Relaxed surfaces of BaLu2O4 (Cmcm)

Miller indices refer to the conventional cell with roughly a = 3.4 Å, b = 11.1 Å, c = 11.3 Å. A slab's termination, or an adsorbate's site, needn't be the most stable one. Unless it was free, the lattice is the bulk crystal's, which may come from another functional.

A (130) slab (10 Ba, 20 Lu and 40 O atoms), relaxed in r2SCAN:
70
Lattice="7.4868 0 0 0 11.2875 0 0 0 27.4154" pbc="T T F"
Ba 3.139 2.822 7.821
O 5.71 2.822 7.938
O 0.993 1.09 8.302
O 0.993 4.553 8.302
Lu 6.316 0.876 8.617
Lu 6.316 4.768 8.617
O 4.031 0.08 8.905
O 4.031 5.564 8.905
Lu 1.832 6.355 9.095
O 2.507 8.466 9.147
Ba 5.147 8.466 9.148
Lu 1.832 10.576 9.095
O 7.134 6.756 9.311
O 7.134 10.175 9.311
Ba 0.953 2.822 10.413
O 3.501 2.822 10.417
O 6.237 1.182 10.706
O 6.237 4.462 10.706
Lu 4.066 0.809 10.98
Lu 4.066 4.835 10.98
O 1.835 5.692 11.208
O 1.835 11.24 11.208
Lu 7.045 6.475 11.47
Lu 7.045 10.456 11.47
O 4.929 6.79 11.765
O 4.929 10.142 11.765
O 0.222 8.466 11.939
Ba 2.85 8.466 11.942
Ba 6.116 2.822 12.911
O 1.254 2.822 12.986
O 3.954 1.155 13.2
O 3.954 4.489 13.2
Lu 1.808 0.781 13.474
Lu 1.808 4.862 13.474
O 7.059 0 13.708
O 7.059 5.644 13.708
Lu 4.823 6.425 13.941
Lu 4.823 10.506 13.941
O 2.677 6.798 14.215
O 2.677 10.133 14.215
O 5.378 8.466 14.429
Ba 0.516 8.466 14.504
Ba 3.782 2.822 15.473
O 6.41 2.822 15.477
O 1.703 1.146 15.65
O 1.703 4.498 15.65
Lu 7.074 0.831 15.945
Lu 7.074 4.813 15.945
O 4.797 0.048 16.207
O 4.797 5.596 16.207
Lu 2.566 6.453 16.435
Lu 2.566 10.479 16.435
O 0.394 6.826 16.71
O 0.394 10.106 16.71
O 3.13 8.466 16.998
Ba 5.678 8.466 17.003
O 6.985 1.112 18.104
O 6.985 4.531 18.104
Lu 4.799 0.711 18.32
Ba 1.485 2.822 18.267
O 4.125 2.822 18.269
Lu 4.799 4.932 18.32
O 2.601 5.724 18.511
O 2.601 11.208 18.511
Lu 0.316 6.519 18.798
Lu 0.316 10.412 18.798
O 5.639 6.734 19.114
O 5.639 10.197 19.114
O 0.922 8.466 19.478
Ba 3.492 8.466 19.594

A (131) slab (10 Ba, 20 Lu and 40 O atoms), relaxed in r2SCAN with the first 27 atoms held:
70
Lattice="7.4868 0 0 2.2613 11.5577 0 0 0 27.7831" pbc="T T F"
O 7.059 3.642 11.827
Lu 4.827 4.365 12.231
O 2.666 4.639 12.604
Ba 3.877 0.533 12.827
O 3.965 10.385 12.753
O 6.475 0.512 12.919
O 7.059 9.154 13.04
Lu 9.292 9.98 12.976
Lu 4.827 8.328 13.103
O 5.382 6.238 13.16
Ba 7.981 6.218 13.252
O 2.666 7.923 13.327
O 1.704 2.112 13.476
Lu 7.031 2.385 13.849
O 4.798 3.108 14.253
Lu 2.565 3.831 14.657
O 7.892 4.105 15.03
O 9.191 9.851 15.179
O 6.475 11.536 15.346
Ba 3.877 11.556 15.254
Lu 7.031 9.446 15.403
Lu 2.565 7.794 15.53
O 4.798 8.62 15.466
O 3.12 5.704 15.587
Ba 5.719 5.684 15.679
O 7.892 7.389 15.753
O 6.929 1.578 15.902
Ba 0.895 1.665 7.873
O 3.46 1.657 7.986
O 8.499 11.499 7.984
Ba 5.085 7.618 8.135
O 2.731 7.665 8.175
O 4.13 10.354 8.349
Lu 6.335 11.184 8.262
Lu 9.342 9.552 8.403
O 7.175 9.082 8.501
O 6.223 3.239 8.7
Lu 4.068 3.392 9.066
O 1.758 4.049 9.568
Lu 7.116 4.742 9.928
O 4.912 5.186 10.147
O 1.267 1.065 10.428
Ba 6.215 1.086 10.413
O 6.262 10.98 10.375
Lu 4.089 10.539 10.546
Ba 2.753 6.717 10.586
O 7.629 6.752 10.606
O 9.312 9.705 10.608
Lu 7.072 8.84 10.684
O 4.948 8.461 10.863
O 4.008 2.624 11.042
Lu 1.84 2.895 11.42
Lu 4.821 1.824 16.201
O 2.552 2.517 16.685
Lu 7.845 3.352 17.108
O 5.642 3.594 17.484
O 6.959 9.318 17.552
O 2.598 8.113 17.734
Lu 4.798 8.877 17.697
Lu 7.782 7.259 17.855
Ba 9.072 10.881 17.905
O 8.354 5.223 18.018
O 4.208 10.962 18.04
O 5.634 6.957 18.125
O 4.763 0.978 18.224
Ba 3.395 5.265 18.363
Lu 2.521 1.446 18.62
O 7.826 1.981 18.845
Lu 5.613 2.522 19.246
O 3.637 2.953 19.746

A (110) slab (8 Ba, 16 Lu and 32 O atoms), relaxed in r2SCAN with the first 18 atoms held:
56
Lattice="5.7862 0 0 0 11.2875 0 0 0 28.2301" pbc="T T F"
Ba 3.131 2.822 12.146
O 4.323 0 12.508
O 4.323 5.644 12.508
Ba 5.515 8.466 12.869
O 1.295 1.14 13.344
O 1.295 4.503 13.344
Lu 2.41 6.437 13.682
Lu 2.41 10.495 13.682
O 3.128 8.466 13.9
O 4.543 2.822 14.33
Lu 5.262 0.793 14.548
Lu 5.262 4.851 14.548
O 0.59 6.784 14.886
O 0.59 10.147 14.886
Ba 2.156 2.822 15.361
O 3.348 0 15.722
O 3.348 5.644 15.722
Ba 4.54 8.466 16.084
O 1.148 2.822 7.67
Lu 1.18 0.812 8.42
Lu 1.18 4.832 8.42
O 2.249 6.596 8.462
O 2.249 10.335 8.462
Ba 4.106 2.822 8.861
Ba 0.67 8.466 9.214
O 5.21 0.255 9.451
O 5.21 5.388 9.451
O 2.239 1.231 10.154
O 2.239 4.413 10.154
Lu 3.34 6.439 10.309
Lu 3.34 10.492 10.309
O 4.137 8.466 10.449
O 5.457 2.822 11.034
Lu 0.376 0.776 11.43
Lu 0.376 4.868 11.43
O 1.564 6.774 11.642
O 1.564 10.157 11.642
O 0.321 1.13 16.588
O 0.321 4.513 16.588
Lu 1.509 6.419 16.8
Lu 1.509 10.512 16.8
O 2.214 8.466 17.196
O 3.534 2.822 17.781
Lu 4.331 0.795 17.921
Lu 4.331 4.849 17.921
O 5.432 6.875 18.076
O 5.432 10.056 18.076
O 2.461 5.899 18.779
O 2.461 11.032 18.779
Ba 1.215 2.822 19.016
Ba 3.565 8.466 19.369
O 5.422 0.953 19.768
O 5.422 4.691 19.768
Lu 0.705 6.455 19.81
Lu 0.705 10.476 19.81
O 0.737 8.466 20.561
